Relaxed structures: PbO on BiOBr

In the stack, the two sheets are strained by up to about 3% to share a cell.

The stack (Bi10Br10O20Pb10), relaxed in r2SCAN+rVV10:
50
Lattice="8.7645 0 0 0 8.7645 0 0 0 25.804" pbc="T T F"
Br 4.382 0 7.015
Br 0.879 1.752 7.016
Br 6.134 3.504 7.016
Br 2.63 5.261 7.016
Br 7.886 7.013 7.016
Bi 7.013 0.877 8.6
Bi 3.507 2.631 8.6
Bi -0.001 4.383 8.603
Bi 5.259 6.134 8.6
Bi 1.752 7.889 8.6
O 0 0 9.848
O 5.257 1.752 9.85
O 7.887 2.627 9.846
O 1.755 3.504 9.848
O 4.381 4.383 9.848
O 7.011 5.261 9.845
O 0.879 6.136 9.847
O 2.63 0.876 9.851
O 3.507 7.013 9.851
O 6.135 7.89 9.85
Bi 4.382 0.001 11.091
Bi 0.877 1.753 11.096
Bi 6.136 3.505 11.1
Bi 2.63 5.26 11.095
Bi 7.886 7.012 11.097
Br 8.755 4.377 12.641
Br 7.012 0.891 12.686
Br 3.499 2.636 12.696
Br 5.278 6.133 12.685
Br 1.749 7.876 12.7
Pb 2.06 1.049 16.368
Pb 5.572 2.803 16.364
Pb 0.316 4.555 16.391
Pb 3.807 6.304 16.372
Pb 7.324 8.05 16.369
O 0.308 0.168 17.588
O 6.445 1.044 17.58
O 3.821 1.925 17.583
O 1.19 2.793 17.604
O 7.319 3.673 17.598
O 4.693 4.551 17.587
O 2.066 5.432 17.61
O 8.197 6.307 17.605
O 5.564 7.177 17.587
O 2.936 8.063 17.59
Pb 4.693 0.171 18.804
Pb 8.196 1.918 18.811
Pb 2.945 3.674 18.814
Pb 6.441 5.428 18.813
Pb 1.186 7.187 18.817
